Relaxed structures from a DFT study of these cases:
- a Ga dangling bond (backed by three N) with added Cl near the interface of Al2O3 on Al0.25Ga0.75N(0001)
- a Ga dangling bond (backed by three N) near the interface of Al2O3 on Al0.25Ga0.75N(0001)

They can include metastable forms and reference structures, such as a clean host or a free molecule. Learned potentials proposed many of the starting structures, and made any amorphous part.

A periodic cell (Al71ClGa56H3N75O79, charge +1, net moment 1 μB), relaxed in r2SCAN:
285
Lattice="11.4785 0 0 -0.4415 11.47 0 -0.3357 -0.4538 23.5157" pbc="T T T"
N 3.492 0.888 0.017
N 5.579 3.178 0.048
N 2.529 4 0.12
N 10.946 4.796 0.11
N 7.842 5.495 0.069
N 0.8 10.091 0.06
N 0.353 1.684 0.193
N 8.719 2.401 0.151
N 4.712 6.291 0.201
N 6.921 8.594 0.184
N 6.534 0.164 0.316
N 1.734 7.08 0.272
N 10.038 7.845 0.324
N 3.948 9.329 0.254
N 9.112 10.923 0.328
Al 5.173 1.456 0.726
Ga 2.18 2.178 0.715
Ga 10.472 3.008 0.742
Ga 7.347 3.721 0.684
Ga 4.319 4.469 0.76
Ga 1.216 5.256 0.797
Ga 9.568 6.003 0.804
Ga 6.538 6.766 0.775
Al 3.484 7.574 0.838
Ga 0.353 8.352 0.843
Ga 2.564 10.623 0.751
Ga 10.954 11.339 0.799
Al 8.28 0.72 0.876
Ga 8.665 9.094 0.894
Al 5.664 9.837 0.855
N 5.167 1.389 2.673
N 2.147 2.166 2.693
N 10.509 2.967 2.7
N 7.394 3.723 2.688
N 4.311 4.487 2.722
N 6.52 6.793 2.732
N 3.394 7.553 2.727
N 5.657 9.888 2.745
N 2.547 10.664 2.715
N 10.944 11.369 2.745
N 8.236 0.68 2.759
N 1.234 5.299 2.752
N 9.608 6.01 2.76
N 0.39 8.302 2.786
N 8.722 9.087 2.813
Al 6.498 0.179 3.335
Al 3.436 0.926 3.327
Ga 0.361 1.695 3.346
Ga 5.633 3.188 3.313
Ga 2.541 3.969 3.335
Ga 4.748 6.279 3.345
Ga 3.863 9.358 3.336
Ga 8.731 2.47 3.35
Ga 10.947 4.74 3.375
Ga 7.829 5.497 3.353
Al 1.678 7.039 3.368
Ga 10.068 7.802 3.373
Ga 6.949 8.573 3.395
Ga 0.805 10.11 3.385
Ga 9.161 10.888 3.385
N 6.515 0.172 5.24
N 3.396 0.89 5.244
N 0.308 1.718 5.306
N 8.779 2.47 5.314
N 5.641 3.211 5.273
N 2.539 3.97 5.29
N 10.924 4.697 5.336
N 7.808 5.536 5.309
N 4.791 6.307 5.304
N 1.659 7.026 5.267
N 10.032 7.828 5.325
N 6.985 8.551 5.346
N 3.831 9.378 5.289
N 0.821 10.118 5.332
N 9.168 10.832 5.342
Ga 11.391 -0.087 5.945
Ga 8.281 0.674 5.914
Ga 5.163 1.427 5.882
Ga 2.092 2.186 5.939
Al 10.502 2.952 5.944
Ga 7.41 3.728 5.913
Ga 4.313 4.502 5.885
Ga 1.217 5.248 5.946
Ga 9.603 6.018 5.915
Al 6.525 6.798 5.904
Ga 3.421 7.572 5.905
Ga 0.343 8.319 5.928
Al 8.73 9.073 5.915
Ga 5.625 9.852 5.892
Al 2.545 10.625 5.914
N 5.143 1.446 7.832
N 4.266 4.486 7.827
N 6.53 6.797 7.794
N 8.748 9.078 7.811
N 5.574 9.852 7.841
N 2.562 10.599 7.815
N -0.052 -0.057 7.903
N 8.28 0.694 7.888
N 2.052 2.221 7.919
N 10.494 2.896 7.86
N 7.436 3.691 7.872
N 1.246 5.214 7.922
N 9.614 5.999 7.859
N 3.425 7.608 7.856
N 0.344 8.306 7.877
Ga 6.468 0.172 8.436
Al 8.749 2.446 8.447
Ga 5.623 3.229 8.435
Ga 4.752 6.29 8.41
Ga 6.958 8.607 8.433
Ga 3.384 0.912 8.504
Al 0.329 1.68 8.54
Al 2.569 3.96 8.478
Ga 10.905 4.712 8.507
Ga 7.837 5.517 8.469
Ga 1.673 7.041 8.501
Ga 10.057 7.778 8.5
Al 3.843 9.361 8.457
Ga 0.807 10.083 8.53
Ga 9.212 10.855 8.453
N 4.761 6.271 10.329
N 3.834 9.396 10.348
N 6.415 0.189 10.395
N 8.772 2.442 10.362
N 5.603 3.261 10.374
N 2.651 3.97 10.39
N 7.808 5.527 10.422
N 10.056 7.748 10.444
N 6.93 8.697 10.37
N 9.23 10.862 10.404
N 3.359 0.879 10.476
N 0.298 1.673 10.495
N 10.865 4.684 10.481
N 1.682 7.017 10.471
N 0.84 10.035 10.495
Ga 8.257 0.641 10.816
Ga 7.396 3.712 10.928
Ga 1.23 5.191 10.892
Ga 5.107 1.51 11.022
Al 4.381 4.556 10.987
Ga 6.492 6.859 10.959
Ga 3.48 7.584 10.974
Ga 8.744 9.094 11
Al 5.566 9.891 10.983
Ga 2.082 2.221 11.07
Al 10.465 2.922 11.06
Ga 0.333 8.246 11.145
Al 2.543 10.585 11.111
Ga -0.056 -0.192 11.187
Ga 9.535 6.008 11.187
O 4.763 4.753 12.744
O 1.174 4.99 12.722
O 6.576 7.36 12.719
O 5.207 9.876 12.706
O 4.744 2.01 12.846
O 7.365 3.339 12.753
O 3.843 7.445 12.777
O 9.1 8.907 12.808
Cl 7.967 -0.007 12.908
O 10.413 2.984 12.882
O 2.552 10.783 12.902
O 1.877 2.421 12.993
O 8.989 6.103 13.017
O 0.248 7.873 13.042
O -0.262 10.731 12.992
Al 5.704 3.376 13.626
Al 8.134 7.645 13.557
Al 0.531 3.568 13.679
Al 5.274 8.292 13.699
Al 8.791 2.917 13.792
Al 3.991 6.008 13.81
Al 0.858 6.379 13.785
Al 4.117 10.761 13.867
Al 3.329 2.158 13.987
Al 10.572 9.177 13.957
Al 1.132 11.146 14.18
O -0.349 5.376 14.606
O 2.413 6.155 14.67
O 6.956 8.58 14.747
O 5.555 0.405 14.844
O 8.793 1.424 14.794
O 4.153 3.538 14.836
Al 9.353 5.75 14.814
O 5.099 6.78 14.913
O 4.22 9.313 14.881
O 3.129 0.658 14.975
O 9.609 7.624 14.995
O 0.474 0.806 15.089
O 6.708 2.933 15.084
O 9.047 4.012 15.084
O 0.74 9.641 15.119
O 9.478 10.206 15.118
Al 10.217 0.443 15.33
O 0.865 3.361 15.412
Al 7.058 1.113 15.455
O 7.526 5.882 15.528
Al 7.997 9.564 15.838
Al 6.503 7.255 16.01
Al 7.507 4.168 16.192
Al -0.115 4.755 16.34
Al 4.534 0.759 16.372
Al 2.357 6.356 16.437
O 7.285 11.042 16.413
Al 0.585 1.942 16.584
Al 4.354 3.871 16.583
Al 4.022 9.04 16.574
O 2.51 8.106 16.746
O 9.751 5.722 16.833
Al 0.988 9.122 16.779
O 10.377 1.236 16.872
O 0.745 6.145 16.904
Al 9.64 7.502 16.928
O 7.979 8.197 16.981
O 6.161 1.366 17.055
O 3.813 2.273 17.119
O 5.934 4.434 17.223
O 5.306 7.953 17.224
O 3.276 5.119 17.296
O 10.805 8.801 17.311
O 3.961 10.673 17.313
O -0.202 3.42 17.558
O 8.501 3.715 17.669
Al 7.172 0.31 17.946
O 1.542 1.344 18.025
Al 9.623 2.396 17.967
O 1.574 9.82 18.365
Al 9.081 5.263 18.564
O 8.488 1.133 18.671
Al 3.25 2.233 18.799
O 9.722 7.14 18.881
Al 5.071 7.588 18.947
Al 5.889 4.553 19.043
Al 10.28 9.223 18.991
Al 1.531 -0.079 19.12
O 5.911 10.718 19.094
O 2.106 3.603 19.217
Al 2.927 5.23 19.246
O 8.685 10.04 19.208
Al 4.097 10.58 19.227
O -0.623 10.934 19.206
Al 0.28 3.379 19.346
O 4.651 5.925 19.311
O 3.75 8.741 19.268
O 1.693 6.572 19.366
O 3.413 0.534 19.487
O 10.562 2.08 19.503
O 4.788 3.194 19.519
O 10.641 4.856 19.505
Al 1.953 8.375 19.526
Al 9.854 0.406 19.569
O 7.524 5.131 19.572
Al -0.176 6.587 19.695
Al 7.114 9.608 19.719
O 6.503 8.014 19.803
O 0.128 8.441 19.958
O 1.592 -0.34 21.03
O 6.698 1.987 21.232
O 0.544 3.536 21.225
O 3.041 5.044 21.177
O 3.997 10.535 21.202
O 9.29 0.533 21.296
O 2.053 8.592 21.349
O 3.406 2.212 21.436
Al 5.212 2.858 21.389
O 5.788 4.673 21.423
Al 3.192 0.382 21.548
O 8.923 3.769 21.47
Al 7.583 5.048 21.504
O 10.821 6.296 21.463
O 7.232 9.677 21.494
O 8.015 6.84 21.607
O 4.825 7.56 21.597
O 10.016 9.199 21.617
Al 0.476 9.519 21.624
Al 2.236 3.561 21.75
Al 10.585 4.472 21.702
Al 6.624 7.994 21.748
Al 8.327 2.039 21.764
Al 4.467 5.815 21.845
Al 3.674 8.924 21.902
Al 9.625 7.462 22.009
Al 8.743 10.398 22.022
H 0.011 1.208 22.686
H 6.224 -0.308 22.805
H 1.362 6.648 22.767

A periodic cell (Al71ClGa56H3N75O79, charge +2), relaxed in HSE06:
285
Lattice="11.4785 0 0 -0.4415 11.47 0 -0.3357 -0.4538 23.5157" pbc="T T T"
N 3.483 0.89 0.017
N 5.568 3.182 0.053
N 2.523 4.002 0.118
N 10.941 4.796 0.118
N 7.832 5.497 0.076
N 0.792 10.096 0.075
N 0.346 1.683 0.214
N 8.713 2.4 0.169
N 4.702 6.293 0.207
N 6.914 8.598 0.201
N 6.528 0.169 0.336
N 1.725 7.085 0.281
N 10.029 7.85 0.341
N 3.939 9.333 0.257
N 9.105 10.926 0.348
Al 5.163 1.463 0.723
Ga 2.175 2.184 0.712
Ga 10.467 3.011 0.747
Ga 7.337 3.723 0.682
Ga 4.31 4.469 0.759
Ga 1.213 5.257 0.793
Ga 9.561 6.001 0.8
Ga 6.527 6.766 0.773
Al 3.477 7.576 0.84
Ga 0.348 8.354 0.847
Ga 2.558 10.628 0.75
Ga 10.947 11.341 0.813
Al 8.273 0.723 0.892
Ga 8.657 9.098 0.906
Al 5.653 9.84 0.86
N 5.154 1.398 2.678
N 2.139 2.175 2.696
N 10.501 2.976 2.711
N 7.383 3.732 2.694
N 4.299 4.496 2.725
N 6.506 6.801 2.734
N 3.385 7.563 2.732
N 2.537 10.673 2.719
N 8.229 0.687 2.789
N 1.227 5.306 2.754
N 9.598 6.016 2.762
N 0.382 8.309 2.795
N 8.713 9.098 2.841
N 5.643 9.896 2.754
N 10.931 11.373 2.774
Al 6.476 0.187 3.325
Al 3.422 0.935 3.321
Ga 0.357 1.71 3.333
Ga 8.722 2.493 3.337
Ga 5.619 3.202 3.301
Ga 2.535 3.981 3.33
Ga 7.818 5.511 3.341
Ga 4.736 6.286 3.338
Ga 3.848 9.366 3.33
Ga 10.94 4.756 3.364
Al 1.671 7.045 3.363
Ga 10.063 7.802 3.363
Ga 6.93 8.576 3.384
Ga 0.802 10.112 3.38
Ga 9.149 10.894 3.392
N 6.491 0.183 5.248
N 3.379 0.9 5.247
N 0.304 1.733 5.304
N 8.767 2.493 5.327
N 5.624 3.223 5.269
N 2.528 3.981 5.292
N 10.918 4.713 5.332
N 7.799 5.557 5.304
N 4.778 6.318 5.305
N 1.652 7.038 5.269
N 10.029 7.832 5.326
N 6.965 8.558 5.345
N 3.82 9.387 5.29
N 0.818 10.124 5.339
N 9.15 10.848 5.426
Ga -0.051 -0.061 5.905
Ga 8.233 0.722 5.855
Ga 5.136 1.45 5.868
Ga 2.087 2.206 5.933
Al 10.505 2.973 5.923
Ga 7.383 3.761 5.888
Ga 4.299 4.516 5.874
Ga 1.212 5.259 5.936
Ga 9.594 6.021 5.906
Al 6.509 6.803 5.895
Ga 3.414 7.581 5.9
Ga 0.339 8.322 5.921
Al 8.708 9.039 5.876
Ga 5.607 9.854 5.879
Al 2.543 10.633 5.911
N 5.117 1.466 7.826
N 10.505 2.918 7.839
N 7.411 3.728 7.846
N 4.254 4.501 7.822
N 6.519 6.813 7.791
N 8.731 9.067 7.813
N 5.562 9.858 7.836
N 2.55 10.61 7.821
N -0.069 -0.047 7.928
N 2.034 2.231 7.92
N 1.243 5.232 7.921
N 9.609 6.012 7.857
N 3.42 7.621 7.86
N 0.339 8.318 7.878
N 8.245 0.731 7.964
Ga 9.174 10.875 8.034
Ga 6.38 0.169 8.418
Al 8.756 2.545 8.382
Ga 5.606 3.25 8.421
Ga 4.742 6.298 8.405
Ga 6.929 8.608 8.432
Ga 3.36 0.928 8.503
Al 0.318 1.705 8.547
Al 2.561 3.975 8.472
Ga 10.913 4.736 8.5
Ga 7.83 5.543 8.461
Ga 1.676 7.052 8.501
Ga 10.07 7.775 8.499
Al 3.832 9.367 8.458
Ga 0.809 10.079 8.533
N 8.784 2.544 10.286
N 4.769 6.279 10.328
N 6.402 0.208 10.411
N 5.6 3.273 10.36
N 2.652 3.982 10.384
N 7.815 5.553 10.417
N 10.074 7.754 10.443
N 6.943 8.708 10.365
N 3.86 9.413 10.356
Ga 8.181 0.788 10.461
N 3.348 0.892 10.473
N 0.293 1.677 10.504
N 10.879 4.7 10.473
N 1.697 7.033 10.475
N 0.854 10.037 10.495
Ga 7.377 3.756 10.922
Ga 1.241 5.207 10.895
N 9.147 10.932 10.909
Ga 5.079 1.541 11.027
Al 4.379 4.566 10.988
Ga 6.491 6.862 10.968
Ga 3.497 7.596 10.976
Ga 8.73 8.992 11.049
Al 5.588 9.897 10.992
Ga 2.086 2.248 11.082
Al 10.469 2.947 11.063
Al 2.57 10.594 11.115
Ga 9.547 5.995 11.197
Ga 0.352 8.245 11.169
Ga 0.068 -0.156 11.254
Cl 8.991 0.046 12.519
O 7.339 3.291 12.722
O 4.766 4.754 12.748
O 1.18 4.985 12.715
O 6.635 7.356 12.719
O 5.357 9.922 12.726
O 4.723 2.014 12.838
O 3.917 7.484 12.766
O 9.134 8.844 12.839
O 10.392 2.997 12.873
O 2.616 10.77 12.902
O 1.868 2.425 12.991
O 9.014 6.052 13.028
O -0.166 10.675 13.007
O 0.271 7.841 13.052
Al 5.687 3.359 13.639
Al 8.178 7.585 13.607
Al 0.504 3.588 13.693
Al 5.357 8.301 13.707
Al 8.75 2.889 13.777
Al 4.033 6.045 13.794
Al 0.874 6.35 13.805
Al 4.177 10.737 13.843
Al 3.311 2.149 13.997
Al 10.622 9.125 14.001
Al 1.165 11.119 14.23
O 8.681 1.251 14.552
O -0.332 5.298 14.583
O 2.455 6.154 14.642
O 5.554 0.415 14.812
O 4.177 3.497 14.849
Al 9.377 5.684 14.839
O 7.001 8.557 14.757
O 5.142 6.783 14.908
O 4.282 9.309 14.871
O 3.112 0.657 14.989
O 9.652 7.575 15.002
O 0.454 0.766 15.088
O 6.739 2.913 15.07
O 9.048 3.941 15.092
O 0.754 9.601 15.137
O 9.492 10.18 15.108
Al 10.184 0.431 15.278
Al 7.048 1.084 15.448
O 0.88 3.331 15.411
O 7.552 5.858 15.523
Al 8.027 9.539 15.858
Al 6.534 7.238 16.025
Al 7.51 4.146 16.204
Al -0.078 4.736 16.346
Al 4.524 0.748 16.369
Al 2.394 6.353 16.414
O 7.302 11.026 16.401
Al 0.559 1.926 16.57
Al 4.355 3.849 16.598
Al 4.055 9.031 16.564
O 10.289 1.332 16.749
O 2.548 8.098 16.728
O 9.78 5.677 16.815
O 0.759 6.181 16.804
Al 1.002 9.071 16.794
Al 9.671 7.457 16.936
O 6.166 1.336 17.036
O 8.01 8.161 16.978
O 3.821 2.253 17.139
O 5.937 4.417 17.226
O 5.33 7.944 17.229
O 3.27 5.101 17.289
O 10.809 8.777 17.316
O 3.966 10.659 17.302
O -0.181 3.418 17.566
O 8.495 3.714 17.685
Al 7.176 0.287 17.939
O 1.511 1.317 18
Al 9.614 2.397 17.968
O 1.566 9.79 18.37
Al 9.086 5.245 18.58
O 8.499 1.106 18.652
Al 3.273 2.232 18.825
O 9.728 7.089 18.86
Al 5.07 7.586 18.955
Al 10.287 9.23 18.985
Al 1.527 -0.091 19.104
Al 5.889 4.55 19.058
O 5.907 10.707 19.089
O 2.111 3.587 19.227
O 8.685 10.02 19.226
Al 4.088 10.566 19.226
O -0.632 10.935 19.184
Al 2.924 5.221 19.252
O 4.646 5.921 19.3
O 1.671 6.561 19.348
O 3.741 8.729 19.271
Al 0.284 3.36 19.353
O 3.397 0.52 19.473
O 10.559 2.064 19.485
O 4.79 3.193 19.526
O 10.645 4.836 19.519
Al 1.941 8.362 19.539
Al 9.847 0.398 19.582
O 7.524 5.124 19.582
Al -0.19 6.574 19.716
Al 7.109 9.61 19.742
O 6.491 8.021 19.82
O 0.107 8.428 19.968
O 1.582 -0.352 21.022
O 6.701 1.994 21.236
O 0.54 3.523 21.229
O 3.036 5.044 21.175
O 3.98 10.528 21.195
O 9.284 0.531 21.305
O 3.403 2.202 21.426
Al 5.217 2.854 21.415
O 5.782 4.676 21.426
O 2.039 8.582 21.355
Al 3.179 0.373 21.546
O 8.919 3.764 21.485
Al 7.578 5.045 21.517
O 10.8 6.289 21.472
O 7.227 9.678 21.512
O 8.006 6.843 21.619
O 4.817 7.557 21.607
O 10.013 9.201 21.641
Al 0.466 9.519 21.634
Al 2.236 3.555 21.746
Al 10.58 4.462 21.708
Al 8.317 2.038 21.782
Al 6.615 7.994 21.763
Al 4.46 5.812 21.853
Al 3.663 8.921 21.903
Al 9.614 7.463 22.026
Al 8.738 10.398 22.039
H -0.001 1.202 22.71
H 6.229 -0.303 22.827
H 1.36 6.657 22.778

A periodic cell (Al71ClGa56H3N75O79, charge +1, net moment 1 μB), relaxed in HSE06:
285
Lattice="11.4785 0 0 -0.4415 11.47 0 -0.3357 -0.4538 23.5157" pbc="T T T"
N 3.49 0.887 0.015
N 5.575 3.18 0.043
N 2.529 3.999 0.119
N 10.948 4.795 0.123
N 7.84 5.496 0.072
N 0.8 10.092 0.066
N 0.354 1.683 0.206
N 8.721 2.4 0.159
N 4.71 6.291 0.208
N 6.919 8.595 0.19
N 6.534 0.164 0.324
N 1.733 7.081 0.283
N 10.038 7.846 0.329
N 3.946 9.329 0.255
N 9.113 10.924 0.331
Al 5.172 1.459 0.728
Ga 2.18 2.179 0.722
Ga 7.346 3.72 0.689
Ga 10.474 3.006 0.755
Ga 4.318 4.464 0.766
Ga 1.221 5.254 0.805
Ga 9.568 6.002 0.809
Ga 6.537 6.765 0.78
Al 3.484 7.574 0.847
Ga 2.564 10.624 0.756
Ga 10.954 11.34 0.809
Al 8.28 0.72 0.885
Ga 0.354 8.352 0.851
Ga 8.664 9.095 0.899
Al 5.662 9.837 0.863
N 5.166 1.392 2.675
N 2.148 2.168 2.699
N 10.509 2.968 2.71
N 7.393 3.724 2.691
N 4.31 4.488 2.727
N 6.518 6.796 2.736
N 3.393 7.558 2.734
N 2.546 10.667 2.719
N 8.237 0.681 2.766
N 1.235 5.299 2.759
N 9.606 6.011 2.765
N 0.389 8.305 2.793
N 8.72 9.089 2.818
N 5.655 9.889 2.751
N 10.943 11.369 2.754
Al 6.497 0.181 3.336
Al 3.436 0.929 3.329
Ga 0.361 1.697 3.349
Ga 5.633 3.193 3.315
Ga 2.544 3.973 3.339
Ga 4.748 6.281 3.346
Ga 3.861 9.363 3.339
Ga 8.73 2.474 3.352
Ga 10.945 4.745 3.376
Ga 7.826 5.501 3.353
Al 1.677 7.041 3.369
Ga 10.065 7.804 3.375
Ga 6.948 8.575 3.398
Ga 0.805 10.113 3.39
Ga 9.158 10.888 3.39
N 6.518 0.175 5.245
N 3.397 0.893 5.25
N 0.309 1.719 5.312
N 8.778 2.471 5.322
N 5.641 3.212 5.278
N 2.54 3.972 5.296
N 10.924 4.701 5.34
N 7.807 5.538 5.312
N 4.791 6.309 5.307
N 1.66 7.03 5.271
N 10.032 7.832 5.33
N 3.832 9.381 5.293
N 0.821 10.122 5.338
N 6.984 8.555 5.352
N 9.168 10.835 5.351
Ga -0.087 -0.085 5.946
Ga 8.283 0.676 5.916
Ga 5.165 1.429 5.882
Ga 2.093 2.189 5.936
Al 10.503 2.954 5.939
Ga 7.409 3.731 5.91
Ga 4.315 4.503 5.881
Ga 1.22 5.248 5.94
Ga 9.601 6.02 5.91
Al 6.526 6.799 5.901
Ga 3.424 7.575 5.902
Ga 0.344 8.322 5.925
Al 8.731 9.075 5.916
Ga 5.625 9.856 5.892
Al 2.546 10.627 5.912
N 5.147 1.445 7.84
N 4.268 4.49 7.828
N 6.53 6.801 7.795
N 8.75 9.084 7.819
N 5.577 9.859 7.845
N 2.563 10.602 7.817
N -0.052 -0.056 7.911
N 8.282 0.698 7.905
N 2.054 2.223 7.92
N 10.498 2.901 7.861
N 7.435 3.697 7.875
N 1.25 5.219 7.922
N 9.616 6.004 7.857
N 3.429 7.611 7.859
N 0.346 8.31 7.879
Ga 6.468 0.174 8.441
Al 8.751 2.458 8.434
Ga 5.62 3.232 8.427
Ga 4.754 6.291 8.405
Ga 6.957 8.61 8.425
Al 3.846 9.365 8.449
Ga 3.386 0.915 8.498
Al 0.332 1.684 8.534
Al 2.571 3.965 8.47
Ga 10.91 4.719 8.493
Ga 7.841 5.524 8.458
Ga 1.677 7.046 8.492
Ga 10.06 7.781 8.491
Ga 0.809 10.085 8.525
Ga 9.214 10.859 8.456
N 4.768 6.27 10.33
N 3.84 9.401 10.345
N 6.437 0.191 10.424
N 8.775 2.457 10.362
N 5.602 3.262 10.37
N 2.652 3.973 10.386
N 7.813 5.535 10.414
N 10.061 7.75 10.441
N 6.934 8.699 10.365
N 9.225 10.869 10.43
N 3.364 0.882 10.474
N 0.303 1.675 10.495
N 10.872 4.696 10.469
N 1.69 7.022 10.468
N 0.842 10.037 10.496
Ga 8.27 0.66 10.771
Ga 7.389 3.728 10.905
Ga 1.236 5.198 10.88
Ga 5.109 1.512 11.015
Al 10.478 2.937 11.036
Al 4.38 4.557 10.984
Ga 6.498 6.864 10.953
Ga 3.488 7.586 10.96
Ga 8.747 9.084 10.991
Al 5.567 9.885 10.969
Ga 2.088 2.227 11.063
Ga 0.339 8.245 11.133
Al 2.547 10.588 11.1
Ga -0.046 -0.187 11.186
Ga 9.539 6.009 11.175
O 7.352 3.366 12.738
O 1.172 4.999 12.711
O 6.598 7.36 12.715
O 5.261 9.899 12.706
O 4.756 2 12.842
O 4.744 4.744 12.754
O 3.874 7.469 12.763
O 9.096 8.92 12.807
O 10.416 3.008 12.86
O 2.566 10.769 12.895
Cl 7.951 0.09 13.001
O 1.892 2.432 12.99
O 8.999 6.093 13.019
O 0.249 7.87 13.037
O -0.26 10.741 13.002
Al 5.699 3.366 13.629
Al 8.155 7.638 13.553
Al 8.791 2.979 13.735
Al 0.539 3.583 13.667
Al 5.307 8.298 13.689
Al 4.007 6.036 13.79
Al 0.859 6.377 13.783
Al 10.586 9.162 13.948
Al 4.126 10.748 13.856
Al 3.34 2.139 13.98
Al 1.155 11.121 14.181
O 8.818 1.358 14.608
O -0.348 5.364 14.593
O 2.429 6.156 14.648
O 6.972 8.578 14.742
O 5.535 0.4 14.844
Al 9.357 5.741 14.825
O 4.195 3.483 14.854
O 5.117 6.787 14.901
O 4.244 9.309 14.872
O 3.132 0.641 14.966
O 9.607 7.617 14.988
O 0.517 0.784 15.103
O 6.761 2.897 15.069
O 9.053 3.987 15.086
O 0.741 9.62 15.115
O 9.491 10.198 15.106
Al 10.279 0.416 15.275
O 0.858 3.358 15.397
Al 7.017 1.1 15.459
O 7.529 5.866 15.539
Al 8.012 9.562 15.828
Al 6.514 7.256 16.003
Al 7.511 4.158 16.203
Al -0.104 4.756 16.331
Al 4.509 0.745 16.377
Al 2.373 6.348 16.418
O 7.307 11.067 16.37
Al 0.581 1.955 16.574
Al 4.353 3.845 16.6
Al 4.033 9.029 16.564
O 10.314 1.329 16.743
O 2.523 8.099 16.725
O 9.759 5.715 16.816
Al 0.99 9.094 16.774
O 0.753 6.161 16.857
Al 9.643 7.493 16.929
O 7.987 8.202 16.97
O 6.15 1.342 17.053
O 3.804 2.253 17.141
O 5.938 4.398 17.228
O 5.316 7.946 17.22
O 3.274 5.105 17.283
O 10.802 8.794 17.307
O 3.959 10.657 17.306
O -0.185 3.427 17.555
O 8.507 3.72 17.671
Al 7.18 0.294 17.934
O 1.509 1.33 18.009
Al 9.628 2.403 17.956
O 1.564 9.801 18.357
O 8.509 1.113 18.633
Al 9.086 5.26 18.57
Al 3.276 2.238 18.836
O 9.722 7.122 18.863
Al 5.069 7.585 18.947
Al 10.285 9.226 18.987
Al 1.529 -0.086 19.104
Al 5.891 4.548 19.059
O 5.914 10.706 19.077
O 2.111 3.596 19.22
O 8.684 10.03 19.213
Al 4.092 10.568 19.224
O -0.63 10.936 19.185
Al 0.284 3.377 19.346
Al 2.928 5.225 19.251
O 4.65 5.92 19.292
O 3.743 8.733 19.259
O 1.684 6.566 19.355
O 3.402 0.522 19.47
O 10.564 2.073 19.477
O 4.79 3.194 19.528
O 10.647 4.853 19.491
Al 1.945 8.369 19.528
Al 9.851 0.404 19.574
O 7.529 5.125 19.575
Al -0.184 6.58 19.7
Al 7.114 9.606 19.73
O 6.493 8.018 19.809
O 0.118 8.431 19.957
O 1.587 -0.349 21.018
O 6.712 2.005 21.222
O 0.543 3.539 21.221
O 3.045 5.042 21.174
O 3.986 10.527 21.189
O 9.285 0.533 21.293
O 2.047 8.588 21.346
O 3.401 2.202 21.42
Al 5.223 2.856 21.426
O 5.788 4.68 21.419
O 8.931 3.769 21.479
Al 7.585 5.046 21.519
O 10.806 6.289 21.459
O 7.233 9.676 21.498
Al 3.182 0.373 21.551
O 8.011 6.843 21.609
O 4.819 7.556 21.597
O 10.018 9.199 21.621
Al 0.475 9.519 21.633
Al 10.587 4.468 21.725
Al 8.325 2.043 21.781
Al 2.238 3.558 21.751
Al 6.619 7.993 21.759
Al 4.465 5.812 21.859
Al 3.668 8.92 21.905
Al 9.62 7.462 22.019
Al 8.743 10.398 22.028
H 0.01 1.208 22.702
H 6.228 -0.31 22.816
H 1.367 6.651 22.779
